Relaxed structures from a DFT study of N on Si's site at the single Shockley stacking fault (3,1) on (0001) in SiC (P63mc); 4H polytype

They can include metastable forms, forms that only their symmetry keeps from distorting, and reference structures, such as a clean host or a free molecule. Many lattices were held, and may come from another functional. Learned potentials proposed many of the starting structures, and made any amorphous part.

A periodic cell with the fault and a point defect at one site (144 C, 1 N and 143 Si atoms, charge +1), relaxed in r2SCAN:
288
Lattice="9.2277 -5.3276 0 0 10.6552 0 -1.538 -0.8879 30.2142" pbc="T T T"
Si 4.616 -2.664 -0.002
Si 0.002 0.001 -0.002
Si 3.078 0.001 -0.002
Si 6.153 0.001 -0.002
Si 1.54 2.665 -0.002
Si 4.616 2.664 -0.002
Si 7.691 2.665 -0.002
Si 0.001 5.328 -0.002
Si 3.078 5.327 -0.002
Si 6.153 5.327 -0.002
C 4.615 -2.664 1.89
C 7.691 -2.663 1.888
C 0.002 0.001 1.89
C 3.078 0.001 1.89
C 6.153 0.001 1.89
C 1.54 2.665 1.89
C 4.615 2.664 1.89
C 7.691 2.664 1.89
C 0.001 5.328 1.89
C 3.077 5.328 1.89
C 6.153 5.328 1.89
C 1.539 7.992 1.888
Si 7.691 -4.439 2.516
Si 3.077 -1.776 2.516
Si 6.153 -1.776 2.516
Si 1.54 0.888 2.516
Si 4.615 0.888 2.516
Si 7.691 0.888 2.516
Si 0.001 3.552 2.516
Si 3.077 3.552 2.516
Si 6.153 3.552 2.517
Si 1.539 6.216 2.516
Si 4.615 6.216 2.516
Si 0.001 8.88 2.516
C 7.691 -4.44 4.403
C 3.077 -1.776 4.403
C 6.153 -1.776 4.403
C 1.539 0.888 4.404
C 4.615 0.888 4.404
C 7.691 0.888 4.404
C 0.001 3.552 4.404
C 3.077 3.552 4.404
C 6.153 3.552 4.404
C 1.539 6.216 4.403
C 4.615 6.215 4.404
C 0.001 8.879 4.403
Si 6.153 -3.552 5.035
Si 1.539 -0.888 5.035
Si 4.615 -0.888 5.035
Si 7.69 -0.888 5.035
Si 0.001 1.776 5.035
Si 3.077 1.776 5.035
Si 6.153 1.776 5.035
Si 1.539 4.44 5.035
Si 4.615 4.44 5.035
Si 7.691 4.44 5.035
Si 0.001 7.103 5.035
Si 3.077 7.103 5.035
C 6.152 -3.552 6.931
C 1.538 -0.889 6.931
C 4.614 -0.889 6.931
C 7.69 -0.888 6.931
C 0 1.775 6.931
C 3.076 1.775 6.931
C 6.152 1.775 6.931
C 1.538 4.439 6.931
C 4.614 4.439 6.931
C 7.69 4.439 6.931
C 0 7.103 6.931
C 3.076 7.103 6.931
Si 7.69 -4.44 7.553
Si 3.076 -1.777 7.553
Si 6.152 -1.777 7.553
Si 1.538 0.887 7.552
Si 4.614 0.887 7.552
Si 7.69 0.888 7.553
Si 0 3.551 7.553
Si 3.076 3.551 7.553
Si 6.152 3.551 7.553
Si 1.538 6.215 7.553
Si 4.614 6.215 7.553
Si 0 8.879 7.553
C 7.689 -4.44 9.445
C 3.076 -1.777 9.445
C 6.152 -1.777 9.445
C 1.538 0.887 9.444
C 4.614 0.887 9.444
C 7.69 0.888 9.445
C -0.001 3.551 9.445
C 3.076 3.551 9.444
C 6.152 3.551 9.445
C 1.537 6.215 9.445
C 4.614 6.215 9.445
C 0 8.878 9.445
Si 4.614 -2.665 10.073
Si 7.689 -2.664 10.073
Si -0.001 -0.001 10.071
Si 3.076 -0.001 10.071
Si 6.152 -0.001 10.071
Si 1.537 2.663 10.071
Si 4.614 2.663 10.071
Si 7.69 2.663 10.073
Si 0 5.327 10.073
Si 3.076 5.328 10.071
Si 6.152 5.327 10.073
Si 1.538 7.99 10.073
C 4.614 -2.665 11.974
C 7.689 -2.664 11.974
C -0.001 -0.001 11.971
C 3.076 -0.001 11.97
C 6.153 -0.001 11.971
C 1.538 2.663 11.97
C 4.614 2.663 11.97
C 7.691 2.664 11.974
C -0.001 5.327 11.974
C 3.076 5.328 11.971
C 6.153 5.327 11.974
C 1.538 7.99 11.974
Si 7.691 -4.439 12.593
Si 3.076 -1.776 12.59
Si 6.151 -1.776 12.593
Si 1.537 0.887 12.585
Si 4.615 0.887 12.585
Si 7.689 0.888 12.593
Si 0 3.551 12.59
Si 3.076 3.552 12.585
Si 6.152 3.551 12.59
Si 1.538 6.214 12.593
Si 4.614 6.214 12.593
Si 0.001 8.879 12.593
C 7.692 -4.438 14.491
C 3.076 -1.776 14.488
C 6.149 -1.775 14.491
C 1.538 0.887 14.48
C 4.615 0.887 14.48
C 7.688 0.889 14.492
C 0.001 3.551 14.488
C 3.076 3.552 14.48
C 6.152 3.551 14.487
C 1.538 6.212 14.491
C 4.615 6.212 14.491
C 0.003 8.88 14.491
Si 6.152 -3.552 15.11
Si 1.542 -0.885 15.108
Si 4.61 -0.885 15.108
Si 7.689 -0.888 15.106
Si 0.005 1.777 15.108
Si 3.076 1.775 15.08
Si 6.147 1.777 15.108
Si 1.539 4.434 15.108
Si 4.613 4.434 15.108
Si 7.69 4.44 15.106
Si 0 7.103 15.11
Si 3.076 7.102 15.106
C 6.152 -3.552 17.008
C 1.547 -0.877 17.014
C 4.606 -0.877 17.014
C 7.692 -0.889 16.999
C 0.014 1.777 17.014
C 3.076 1.776 16.968
C 6.138 1.777 17.014
C 1.544 4.427 17.014
C 4.608 4.426 17.013
C 7.688 4.438 16.999
C 0 7.103 17.008
C 3.076 7.105 16.999
Si 4.611 -2.656 17.624
Si 7.699 -2.666 17.624
Si -0.004 -0.003 17.625
Si 3.076 0.04 17.628
Si 6.157 -0.003 17.625
Si 1.574 2.643 17.628
Si 4.579 2.643 17.628
Si 7.681 2.662 17.623
Si 0.006 5.32 17.624
Si 3.076 5.332 17.625
Si 6.146 5.32 17.623
Si 1.542 8 17.623
C 7.731 -2.675 19.518
C 4.603 -2.624 19.518
C -0.019 -0.011 19.518
C 6.17 -0.011 19.518
C 7.649 2.653 19.518
C 0.03 5.297 19.518
C 3.076 5.348 19.518
C 6.122 5.297 19.518
C 1.55 8.032 19.518
C 3.076 0.198 19.576
C 1.709 2.565 19.576
C 4.442 2.564 19.576
Si 6.152 -3.552 20.148
N 3.076 1.776 20.13
Si 0 7.103 20.148
Si 7.707 -0.898 20.153
Si 1.523 -0.84 20.164
Si 4.629 -0.84 20.164
Si 0.034 1.739 20.164
Si 6.117 1.738 20.164
Si 1.587 4.428 20.164
Si 4.565 4.428 20.164
Si 7.672 4.429 20.153
Si 3.076 7.123 20.153
C 3.075 1.775 21.845
C 6.152 -3.552 22.032
C 1.528 -0.888 22.037
C 4.623 -0.888 22.037
C 7.694 -0.891 22.038
C -0.005 1.767 22.037
C 6.156 1.767 22.037
C 1.543 4.447 22.037
C 4.609 4.447 22.037
C 7.685 4.437 22.038
C 0 7.103 22.032
C 3.076 7.108 22.038
Si 3.076 -0.009 22.61
Si 1.53 2.667 22.61
Si 4.621 2.667 22.61
Si 4.616 -2.666 22.664
Si 7.687 -2.666 22.664
Si -0.007 -0.004 22.673
Si 6.158 -0.004 22.673
Si 7.692 2.662 22.664
Si 0 5.33 22.664
Si 3.076 5.335 22.673
Si 6.152 5.33 22.664
Si 1.535 7.989 22.664
C 4.616 -2.661 24.541
C 7.691 -2.667 24.542
C -0.003 -0.002 24.546
C 3.076 0.02 24.503
C 6.155 -0.002 24.546
C 1.556 2.654 24.503
C 4.597 2.654 24.503
C 7.689 2.661 24.541
C 0.004 5.328 24.542
C 3.076 5.331 24.546
C 6.149 5.328 24.541
C 1.536 7.994 24.541
Si 7.688 -4.442 25.181
Si 3.076 -1.769 25.163
Si 6.155 -1.777 25.181
Si 1.539 0.888 25.165
Si 4.614 0.888 25.166
Si 7.692 0.886 25.181
Si 0.007 3.548 25.163
Si 6.146 3.548 25.163
Si 3.076 3.551 25.166
Si 1.539 6.218 25.181
Si 4.614 6.218 25.181
Si -0.002 8.879 25.181
C 7.69 -4.441 27.067
C 3.077 -1.769 27.055
C 6.155 -1.776 27.067
C 1.54 0.889 27.056
C 4.614 0.889 27.056
C 7.692 0.887 27.067
C 0.007 3.549 27.055
C 6.147 3.549 27.055
C 3.077 3.551 27.056
C 1.54 6.218 27.067
C 4.614 6.218 27.067
C -0.001 8.879 27.067
Si 4.614 -2.661 27.693
Si 7.694 -2.665 27.693
Si 0.002 0.001 27.693
Si 3.077 0.003 27.691
Si 6.152 0.001 27.693
Si 1.541 2.663 27.691
Si 4.613 2.663 27.691
Si 7.688 2.663 27.693
Si 0.003 5.326 27.693
Si 3.077 5.327 27.693
Si 6.151 5.326 27.693
Si 1.539 7.994 27.693
C 4.614 -2.662 29.576
C 7.693 -2.663 29.576
C 0.003 0.001 29.577
C 3.078 0.001 29.575
C 6.152 0.001 29.577
C 1.54 2.664 29.575
C 4.615 2.664 29.575
C 7.69 2.665 29.576
C 0.002 5.327 29.576
C 3.078 5.327 29.577
C 6.153 5.327 29.576
C 1.541 7.993 29.576
Si 6.154 -3.551 30.21
Si 0.002 7.104 30.21

A periodic cell with the fault and a point defect at one site (144 C, 1 N and 143 Si atoms, charge +1), relaxed in r2SCAN:
288
Lattice="9.2277 -5.3276 0 0 10.6552 0 -1.538 -0.8879 30.2142" pbc="T T T"
Si 4.608 -2.657 0.002
Si 7.686 -2.662 0.006
Si 0.036 0.021 0.009
Si 3.04 0.021 0.009
Si 6.143 0.001 0.002
Si 1.538 2.622 0.009
Si 4.618 2.666 0.006
Si 7.695 2.67 0.002
Si 0.003 5.319 0.002
Si 3.072 5.32 0.002
Si 6.16 5.328 0.002
Si 1.538 7.987 0.006
C 7.674 -2.655 1.9
C 4.586 -2.635 1.897
C 6.113 0.009 1.897
C 4.63 2.673 1.9
C 7.717 2.692 1.897
C 0.011 5.29 1.897
C 3.065 5.29 1.897
C 6.19 5.337 1.897
C 1.538 7.973 1.9
C 0.168 0.097 1.959
C 2.908 0.097 1.959
C 1.538 2.47 1.959
Si 7.723 -4.408 2.537
Si 3.032 -1.762 2.537
Si 6.136 -1.767 2.525
N 1.537 0.888 2.522
Si 4.58 0.919 2.537
Si 7.69 0.888 2.522
Si -0.011 3.507 2.537
Si 3.086 3.507 2.537
Si 6.168 3.561 2.525
Si 1.538 6.197 2.525
Si 4.614 6.215 2.521
Si 0.044 8.893 2.537
C 1.538 0.888 4.204
C 7.686 -4.438 4.404
C 3.076 -1.78 4.404
C 6.148 -1.774 4.403
C 4.618 0.889 4.404
C 7.69 0.888 4.401
C -0.004 3.555 4.404
C 3.079 3.554 4.404
C 6.156 3.554 4.403
C 1.538 6.211 4.404
C 4.614 6.215 4.401
C -0.001 8.875 4.404
Si 6.147 -3.548 5.039
Si 1.538 -0.894 4.989
Si 4.614 -0.888 5.038
Si 7.684 -0.886 5.039
Si -0.005 1.779 4.989
Si 3.081 1.779 4.989
Si 6.156 1.779 5.039
Si 1.538 4.44 5.038
Si 4.62 4.442 5.039
Si 7.689 4.439 5.038
Si 0.001 7.097 5.039
Si 3.075 7.097 5.039
C 6.153 -3.552 6.923
C 1.538 -0.869 6.887
C 4.615 -0.889 6.92
C 7.69 -0.889 6.923
C 0.016 1.766 6.887
C 3.06 1.766 6.887
C 6.15 1.775 6.923
C 1.538 4.441 6.92
C 4.613 4.438 6.923
C 7.688 4.438 6.92
C 0 7.104 6.923
C 3.075 7.104 6.923
Si 7.694 -4.441 7.541
Si 3.075 -1.772 7.541
Si 1.538 0.888 7.544
Si 4.609 0.886 7.541
Si 0.003 3.549 7.541
Si 3.072 3.549 7.541
Si 0.001 8.884 7.541
Si 6.152 -1.777 7.553
Si 7.69 0.888 7.554
Si 6.151 3.551 7.553
Si 1.538 6.216 7.554
Si 4.614 6.215 7.554
C 7.695 -4.437 9.424
C 3.072 -1.773 9.424
C 6.151 -1.775 9.433
C 1.539 0.888 9.425
C 4.61 0.891 9.424
C 7.69 0.888 9.433
C 0.001 3.547 9.424
C 3.077 3.547 9.424
C 6.154 3.553 9.433
C 1.539 6.215 9.433
C 4.614 6.216 9.433
C 0.005 8.882 9.425
Si 4.612 -2.662 10.066
Si 7.69 -2.663 10.067
Si 0.002 0.001 10.065
Si 3.075 0.001 10.065
Si 6.15 0.002 10.066
Si 1.539 2.663 10.065
Si 4.615 2.664 10.067
Si 7.693 2.665 10.066
Si 0 5.325 10.066
Si 3.077 5.325 10.066
Si 6.155 5.33 10.066
Si 1.539 7.992 10.067
C 4.613 -2.662 11.956
C 7.691 -2.663 11.957
C 0.002 0.001 11.956
C 3.077 0.001 11.956
C 6.152 0.002 11.957
C 1.539 2.664 11.956
C 4.615 2.665 11.957
C 7.693 2.666 11.956
C 0.001 5.327 11.956
C 3.077 5.327 11.956
C 6.155 5.33 11.956
C 1.539 7.992 11.957
Si 7.692 -4.438 12.586
Si 3.076 -1.775 12.586
Si 6.152 -1.774 12.585
Si 1.539 0.889 12.586
Si 4.614 0.89 12.586
Si 7.691 0.889 12.585
Si 0.001 3.552 12.586
Si 3.077 3.552 12.586
Si 6.154 3.553 12.585
Si 1.539 6.216 12.585
Si 4.615 6.217 12.585
Si 0.002 8.881 12.586
C 7.692 -4.438 14.473
C 3.077 -1.774 14.473
C 6.153 -1.774 14.472
C 1.54 0.889 14.473
C 4.615 0.889 14.473
C 7.691 0.89 14.472
C 0.002 3.553 14.473
C 3.077 3.553 14.473
C 6.154 3.553 14.472
C 1.54 6.217 14.472
C 4.616 6.217 14.472
C 0.002 8.881 14.473
Si 6.153 -3.55 15.101
Si 1.54 -0.886 15.101
Si 4.615 -0.886 15.101
Si 7.691 -0.887 15.101
Si 0.002 1.777 15.101
Si 3.077 1.777 15.102
Si 6.153 1.777 15.101
Si 1.539 4.441 15.101
Si 4.615 4.441 15.101
Si 7.691 4.441 15.101
Si 0.002 7.105 15.101
Si 3.077 7.105 15.101
C 6.153 -3.551 16.989
C 1.539 -0.887 16.99
C 4.615 -0.887 16.99
C 7.691 -0.887 16.989
C 0.001 1.777 16.99
C 3.077 1.777 16.99
C 6.153 1.777 16.989
C 1.539 4.441 16.99
C 4.615 4.441 16.989
C 7.691 4.441 16.99
C 0.001 7.105 16.989
C 3.077 7.105 16.989
Si 4.615 -2.663 17.621
Si 7.691 -2.662 17.621
Si 0.001 0.001 17.621
Si 3.077 0.001 17.621
Si 6.153 0.001 17.621
Si 1.539 2.665 17.621
Si 4.615 2.665 17.621
Si 7.691 2.665 17.621
Si 0.001 5.329 17.621
Si 3.077 5.329 17.621
Si 6.153 5.329 17.621
Si 1.539 7.992 17.621
C 4.614 -2.663 19.516
C 7.69 -2.663 19.516
C 0 0.001 19.516
C 3.076 0.001 19.516
C 6.152 0.001 19.516
C 1.538 2.665 19.516
C 4.614 2.664 19.516
C 7.69 2.664 19.516
C 0 5.328 19.516
C 3.076 5.328 19.516
C 6.152 5.328 19.516
C 1.538 7.992 19.516
Si 6.152 -3.551 20.144
Si 1.538 -0.887 20.143
Si 4.614 -0.888 20.144
Si 7.69 -0.887 20.144
Si 0 1.777 20.144
Si 3.076 1.777 20.144
Si 6.152 1.776 20.144
Si 1.538 4.441 20.144
Si 4.614 4.44 20.144
Si 7.69 4.44 20.143
Si 0 7.104 20.144
Si 3.076 7.104 20.144
C 6.151 -3.552 22.042
C 1.537 -0.888 22.041
C 4.614 -0.888 22.042
C 7.689 -0.887 22.042
C -0.001 1.776 22.041
C 3.075 1.776 22.042
C 6.15 1.776 22.042
C 1.537 4.44 22.042
C 4.613 4.439 22.042
C 7.689 4.439 22.041
C -0.001 7.103 22.042
C 3.076 7.103 22.042
Si 4.613 -2.664 22.664
Si 7.689 -2.663 22.662
Si -0.001 0 22.66
Si 3.075 0 22.661
Si 6.151 0 22.664
Si 1.537 2.664 22.661
Si 4.613 2.663 22.664
Si 7.689 2.664 22.661
Si -0.001 5.328 22.664
Si 3.075 5.327 22.664
Si 6.151 5.327 22.661
Si 1.538 7.991 22.661
C 4.613 -2.665 24.559
C 7.689 -2.663 24.555
C -0.001 0 24.554
C 3.075 -0.001 24.555
C 6.151 0 24.559
C 1.537 2.664 24.555
C 4.612 2.663 24.559
C 7.688 2.663 24.555
C -0.001 5.328 24.559
C 3.075 5.327 24.559
C 6.15 5.327 24.555
C 1.538 7.991 24.555
Si 7.688 -4.439 25.177
Si 3.075 -1.776 25.182
Si 6.152 -1.777 25.184
Si 1.538 0.888 25.177
Si 4.612 0.886 25.184
Si 7.688 0.889 25.184
Si -0.001 3.551 25.182
Si 3.073 3.551 25.184
Si 6.151 3.552 25.182
Si 1.538 6.217 25.184
Si 4.614 6.214 25.184
Si -0.001 8.878 25.177
C 7.689 -4.44 27.077
C 3.075 -1.776 27.084
C 6.155 -1.778 27.088
C 1.538 0.888 27.077
C 4.61 0.885 27.088
C 7.688 0.891 27.088
C -0.001 3.551 27.084
C 3.072 3.55 27.088
C 6.151 3.551 27.084
C 1.538 6.219 27.088
C 4.616 6.213 27.088
C -0.001 8.878 27.077
Si 4.614 -2.665 27.699
Si 7.694 -2.668 27.703
Si -0.001 0 27.674
Si 3.07 -0.002 27.702
Si 6.151 0 27.703
Si 1.533 2.66 27.702
Si 4.612 2.663 27.699
Si 7.69 2.669 27.702
Si -0.001 5.329 27.699
Si 3.075 5.327 27.703
Si 6.157 5.325 27.703
Si 1.536 7.997 27.703
C 4.612 -2.663 29.593
C 7.698 -2.676 29.608
C 0 0 29.562
C 3.062 -0.002 29.608
C 6.152 0 29.6
C 1.529 2.652 29.608
C 4.615 2.664 29.593
C 7.695 2.677 29.608
C 0 5.326 29.593
C 3.076 5.327 29.6
C 6.166 5.325 29.608
C 1.532 8.005 29.608

A periodic cell with the fault and a point defect at one site (144 C, 1 N and 143 Si atoms, charge +1), relaxed in r2SCAN:
288
Lattice="9.2277 -5.3276 0 0 10.6552 0 -1.538 -0.8879 30.2142" pbc="T T T"
Si 4.631 -2.673 0.008
Si 7.738 -2.674 0.021
Si 3.043 -0.035 0.021
Si 6.152 0 0.009
Si 1.491 2.653 0.021
Si 4.597 2.655 0.008
Si 7.676 2.711 0.021
Si 0 5.348 0.008
Si 3.076 5.328 0.009
Si 6.185 5.292 0.021
Si 1.552 8.039 0.021
C 0 0 1.701
C 4.618 -2.665 1.894
C 7.695 -2.655 1.894
C 3.081 -0.007 1.894
C 6.152 0.001 1.892
C 1.534 2.673 1.894
C 4.611 2.662 1.894
C 7.681 2.664 1.894
C 0.001 5.332 1.894
C 3.076 5.328 1.892
C 6.147 5.32 1.894
C 1.548 7.992 1.894
Si 7.683 -4.435 2.466
Si 3.083 -1.779 2.53
Si 6.152 -1.773 2.521
Si 1.545 0.892 2.466
Si 4.617 0.887 2.521
Si 7.688 0.887 2.521
Si 6.146 3.549 2.53
Si 0.001 3.56 2.53
Si 3.077 3.555 2.521
Si 1.541 6.214 2.521
Si 4.612 6.215 2.521
Si 0 8.872 2.466
C 7.707 -4.449 4.36
C 3.079 -1.777 4.403
C 6.155 -1.775 4.398
C 1.52 0.878 4.36
C 4.612 0.886 4.398
C 7.688 0.891 4.398
C 0 3.555 4.403
C 3.073 3.552 4.398
C 6.149 3.55 4.403
C 1.54 6.219 4.398
C 4.615 6.213 4.398
C 0 8.899 4.36
Si 6.158 -3.555 5.02
Si 1.537 -0.887 5.022
Si 4.616 -0.889 5.038
Si 7.691 -0.885 5.038
Si 0 1.775 5.022
Si 3.069 1.772 5.02
Si 6.149 1.776 5.038
Si 1.537 4.442 5.038
Si 4.612 4.438 5.038
Si 7.691 4.44 5.022
Si 0 7.111 5.02
Si 3.079 7.103 5.038
C 6.158 -3.555 6.911
C 1.537 -0.887 6.912
C 4.615 -0.889 6.923
C 7.691 -0.886 6.923
C 0 1.775 6.912
C 3.07 1.773 6.911
C 6.15 1.776 6.923
C 1.537 4.442 6.923
C 4.613 4.438 6.923
C 7.691 4.441 6.912
C 0 7.111 6.911
C 3.078 7.103 6.923
Si 7.692 -4.441 7.547
Si 3.076 -1.775 7.549
Si 6.154 -1.777 7.549
Si 1.536 0.887 7.547
Si 4.611 0.887 7.549
Si 7.69 0.891 7.549
Si 0 3.551 7.549
Si 3.074 3.55 7.549
Si 6.153 3.552 7.549
Si 1.538 6.218 7.549
Si 4.617 6.215 7.549
Si 0 8.882 7.547
C 7.691 -4.439 9.431
C 3.076 -1.775 9.433
C 6.153 -1.777 9.432
C 1.538 0.888 9.431
C 4.613 0.889 9.432
C 7.692 0.889 9.432
C 0.001 3.551 9.433
C 3.077 3.551 9.432
C 6.154 3.553 9.433
C 1.538 6.217 9.432
C 4.616 6.217 9.432
C 0.001 8.881 9.431
Si 4.615 -2.663 10.068
Si 7.691 -2.664 10.068
Si 0.001 0.001 10.068
Si 3.076 0.001 10.068
Si 6.153 0.001 10.066
Si 1.539 2.664 10.068
Si 4.615 2.665 10.068
Si 7.691 2.665 10.068
Si 0.001 5.328 10.068
Si 3.077 5.328 10.066
Si 6.154 5.329 10.068
Si 1.538 7.993 10.068
C 4.615 -2.663 11.96
C 7.691 -2.663 11.96
C 0.002 0.001 11.96
C 3.077 0.001 11.96
C 6.154 0.001 11.959
C 1.54 2.664 11.96
C 4.616 2.665 11.96
C 7.692 2.665 11.96
C 0.002 5.328 11.96
C 3.078 5.329 11.959
C 6.154 5.329 11.96
C 1.539 7.992 11.96
Si 7.692 -4.439 12.587
Si 3.077 -1.775 12.587
Si 6.153 -1.775 12.587
Si 1.54 0.889 12.588
Si 4.616 0.889 12.587
Si 7.691 0.889 12.587
Si 0.002 3.552 12.587
Si 3.078 3.553 12.587
Si 6.154 3.553 12.587
Si 1.54 6.216 12.587
Si 4.615 6.217 12.587
Si 0.002 8.88 12.587
C 7.692 -4.438 14.476
C 3.078 -1.775 14.476
C 6.154 -1.775 14.476
C 1.54 0.889 14.476
C 4.616 0.889 14.476
C 7.692 0.889 14.476
C 0.002 3.553 14.476
C 3.078 3.553 14.476
C 6.154 3.553 14.476
C 1.54 6.217 14.476
C 4.616 6.217 14.476
C 0.002 8.881 14.476
Si 6.153 -3.551 15.102
Si 1.54 -0.887 15.102
Si 4.616 -0.887 15.102
Si 7.691 -0.887 15.102
Si 0.002 1.777 15.102
Si 3.078 1.777 15.102
Si 6.154 1.777 15.102
Si 1.54 4.441 15.102
Si 4.615 4.441 15.102
Si 7.692 4.441 15.102
Si 0.002 7.104 15.102
Si 3.078 7.105 15.102
C 6.153 -3.551 16.993
C 1.54 -0.887 16.993
C 4.615 -0.887 16.993
C 7.691 -0.887 16.993
C 0.002 1.777 16.993
C 3.077 1.777 16.993
C 6.153 1.777 16.993
C 1.539 4.441 16.993
C 4.615 4.441 16.993
C 7.691 4.441 16.993
C 0.002 7.104 16.993
C 3.077 7.104 16.993
Si 4.615 -2.663 17.622
Si 7.691 -2.663 17.622
Si 0.001 0.001 17.621
Si 3.077 0.001 17.622
Si 6.153 0.001 17.622
Si 1.539 2.665 17.622
Si 4.615 2.665 17.622
Si 7.691 2.664 17.621
Si 0.001 5.328 17.622
Si 3.077 5.328 17.622
Si 6.153 5.329 17.621
Si 1.539 7.992 17.622
C 4.614 -2.663 19.52
C 7.69 -2.663 19.519
C 0.001 0.001 19.518
C 3.077 0 19.52
C 6.152 0 19.52
C 1.538 2.665 19.52
C 4.614 2.664 19.519
C 7.69 2.664 19.518
C 0.001 5.328 19.52
C 3.076 5.328 19.52
C 6.152 5.328 19.518
C 1.539 7.992 19.519
Si 6.152 -3.551 20.144
Si 1.539 -0.888 20.144
Si 4.614 -0.887 20.147
Si 7.69 -0.887 20.145
Si 0 1.777 20.144
Si 3.076 1.776 20.145
Si 6.152 1.776 20.144
Si 1.538 4.44 20.147
Si 4.614 4.44 20.144
Si 7.69 4.44 20.142
Si 0.001 7.104 20.144
Si 3.077 7.104 20.145
C 6.151 -3.551 22.043
C 1.537 -0.888 22.043
C 4.613 -0.888 22.05
C 7.689 -0.887 22.045
C -0.001 1.776 22.043
C 3.074 1.775 22.045
C 6.151 1.776 22.043
C 1.537 4.44 22.05
C 4.613 4.439 22.043
C 7.689 4.44 22.041
C 0 7.104 22.043
C 3.076 7.103 22.045
Si 4.614 -2.666 22.665
Si 7.689 -2.663 22.661
Si -0.001 0 22.658
Si 3.073 0 22.666
Si 6.152 0.002 22.666
Si 1.536 2.662 22.666
Si 4.612 2.663 22.661
Si 7.689 2.664 22.658
Si -0.002 5.33 22.665
Si 3.078 5.328 22.666
Si 6.151 5.328 22.658
Si 1.538 7.991 22.661
C 4.616 -2.668 24.564
C 7.689 -2.662 24.556
C -0.003 -0.002 24.553
C 3.07 -0.001 24.564
C 6.153 0.004 24.564
C 1.534 2.66 24.564
C 4.611 2.663 24.556
C 7.689 2.667 24.553
C -0.003 5.332 24.564
C 3.08 5.327 24.564
C 6.153 5.326 24.553
C 1.539 7.99 24.556
Si 7.689 -4.439 25.172
Si 3.077 -1.779 25.183
Si 6.153 -1.772 25.183
Si 1.526 0.882 25.19
Si 4.61 0.888 25.183
Si 7.689 0.9 25.19
Si 3.073 3.549 25.183
Si -0.002 3.555 25.183
Si 6.15 3.551 25.172
Si 1.541 6.215 25.183
Si 4.624 6.21 25.19
Si 0 8.879 25.172
C 7.689 -4.434 27.072
C 3.082 -1.783 27.082
C 6.154 -1.767 27.082
C 1.513 0.874 27.11
C 4.604 0.886 27.082
C 7.689 0.916 27.11
C 3.069 3.545 27.082
C 6.147 3.549 27.072
C -0.003 3.561 27.082
C 1.547 6.214 27.082
C 4.637 6.202 27.11
C 0.004 8.877 27.072
Si 4.625 -2.668 27.701
Si 7.689 -2.655 27.694
Si -0.04 -0.023 27.704
Si 3.066 -0.008 27.701
Si 6.149 0.012 27.701
Si 1.526 2.66 27.701
Si 4.606 2.66 27.694
Si 7.689 2.71 27.704
Si 0.002 5.34 27.701
Si 3.085 5.32 27.701
Si 6.191 5.305 27.704
Si 1.545 7.987 27.694
C 4.642 -2.69 29.589
C 7.69 -2.646 29.583
C -0.162 -0.093 29.645
C 3.039 -0.011 29.589
C 6.16 0.038 29.589
C 1.51 2.638 29.589
C 4.599 2.655 29.584
C 7.69 2.852 29.645
C 6.314 5.234 29.645
C 3.113 5.317 29.589
C -0.008 5.366 29.589
C 1.553 7.983 29.583
N -1.537 -0.888 30.201
